Relaxed crystal structures

LuZrBi2 (R-3m), relaxed in r2SCAN:
{"group": "R-3m", "cell": {"a": 4.279, "c": 21.333}, "sites": [["Lu", "3a", 0, 0, 0], ["Zr", "3b", 0, 0, 0.5], ["Bi", "6c", 0, 0, 0.2479]]}

LuZrHgIn5 (P4/mmm), relaxed in r2SCAN:
{"group": "P4/mmm", "cell": {"a": 4.496, "c": 9.021}, "sites": [["Zr", "1a", 0, 0, 0], ["Lu", "1b", 0, 0, 0.5], ["In", "1c", 0.5, 0.5, 0], ["Hg", "1d", 0.5, 0.5, 0.5], ["In", "4i", 0, 0.5, 0.2492]]}

LuZrHgTl5 (P4/mmm), relaxed in r2SCAN:
{"group": "P4/mmm", "cell": {"a": 4.609, "c": 9.227}, "sites": [["Zr", "1a", 0, 0, 0], ["Lu", "1b", 0, 0, 0.5], ["Tl", "1c", 0.5, 0.5, 0], ["Hg", "1d", 0.5, 0.5, 0.5], ["Tl", "4i", 0, 0.5, 0.2512]]}

ZrHgTl6 (P4mm), relaxed in r2SCAN:
{"group": "P4mm", "cell": {"a": 3.336, "c": 19.728}, "sites": [["Zr", "1a", 0, 0, 0], ["Hg", "1b", 0.5, 0.5, 0.0961], ["Tl", "1a", 0, 0, 0.2141], ["Tl", "1b", 0.5, 0.5, 0.3544], ["Tl", "1a", 0, 0, 0.4881], ["Tl", "1b", 0.5, 0.5, 0.6198], ["Tl", "1a", 0, 0, 0.7655], ["Tl", "1b", 0.5, 0.5, 0.8937]]}

Lu3ZrHgTl3 (P4mm), relaxed in r2SCAN:
{"group": "P4mm", "cell": {"a": 3.372, "c": 16.93}, "sites": [["Zr", "1a", 0, 0, 0], ["Tl", "1b", 0.5, 0.5, 0.1219], ["Lu", "1a", 0, 0, 0.25], ["Hg", "1b", 0.5, 0.5, 0.3704], ["Lu", "1a", 0, 0, 0.4907], ["Tl", "1b", 0.5, 0.5, 0.6205], ["Lu", "1a", 0, 0, 0.7487], ["Tl", "1b", 0.5, 0.5, 0.8767]]}

Lu3ZrHgTl3 (R-3m), relaxed in r2SCAN:
{"group": "R-3m", "cell": {"a": 10.284, "c": 6.353}, "sites": [["Zr", "3a", 0, 0, 0], ["Hg", "3b", 0, 0, 0.5], ["Lu", "9e", 0.5, 0, 0], ["Tl", "9d", 0.5, 0, 0.5]]}

Lu2HfZrAuTl3 (P4mm), relaxed in r2SCAN:
{"group": "P4mm", "cell": {"a": 3.305, "c": 16.691}, "sites": [["Zr", "1a", 0, 0, 0], ["Tl", "1b", 0.5, 0.5, 0.1272], ["Lu", "1a", 0, 0, 0.2628], ["Au", "1b", 0.5, 0.5, 0.3759], ["Lu", "1a", 0, 0, 0.4889], ["Tl", "1b", 0.5, 0.5, 0.6245], ["Hf", "1a", 0, 0, 0.7494], ["Tl", "1b", 0.5, 0.5, 0.8737]]}

LuZrCdTl5 (P4/mmm), relaxed in r2SCAN:
{"group": "P4/mmm", "cell": {"a": 4.636, "c": 9.063}, "sites": [["Lu", "1a", 0, 0, 0], ["Zr", "1b", 0, 0, 0.5], ["Cd", "1d", 0.5, 0.5, 0.5], ["Tl", "1c", 0.5, 0.5, 0], ["Tl", "4i", 0, 0.5, 0.2621]]}

ZrCd (P4/mmm), relaxed in r2SCAN:
{"group": "P4/mmm", "cell": {"a": 3.142, "c": 4.369}, "sites": [["Zr", "1a", 0, 0, 0], ["Cd", "1d", 0.5, 0.5, 0.5]]}

ZrCdTl6 (P4/mmm), relaxed in r2SCAN:
{"group": "P4/mmm", "cell": {"a": 4.695, "c": 9.665}, "sites": [["Tl", "1a", 0, 0, 0], ["Zr", "1b", 0, 0, 0.5], ["Cd", "1d", 0.5, 0.5, 0.5], ["Tl", "1c", 0.5, 0.5, 0], ["Tl", "4i", 0, 0.5, 0.2773]]}

ZrCdTl2 (P4/mmm), relaxed in r2SCAN:
{"group": "P4/mmm", "cell": {"a": 4.582, "c": 4.345}, "sites": [["Zr", "1a", 0, 0, 0], ["Cd", "1c", 0.5, 0.5, 0], ["Tl", "2e", 0, 0.5, 0.5]]}

LuZrCdTl5 (Pmmm), relaxed in r2SCAN:
{"group": "Pmmm", "cell": {"a": 4.461, "b": 6.614, "c": 6.592}, "sites": [["Lu", "1a", 0, 0, 0], ["Zr", "1g", 0, 0.5, 0.5], ["Cd", "1e", 0, 0.5, 0], ["Tl", "1c", 0, 0, 0.5], ["Tl", "4v", 0.5, 0.2584, 0.2477]]}

LuZrCdTl5 (P4mm), relaxed in r2SCAN:
{"group": "P4mm", "cell": {"a": 3.356, "c": 18.595}, "sites": [["Zr", "1a", 0, 0, 0], ["Cd", "1b", 0.5, 0.5, 0.1059], ["Tl", "1a", 0, 0, 0.2256], ["Tl", "1b", 0.5, 0.5, 0.3677], ["Tl", "1a", 0, 0, 0.5178], ["Tl", "1b", 0.5, 0.5, 0.651], ["Lu", "1a", 0, 0, 0.771], ["Tl", "1b", 0.5, 0.5, 0.8871]]}
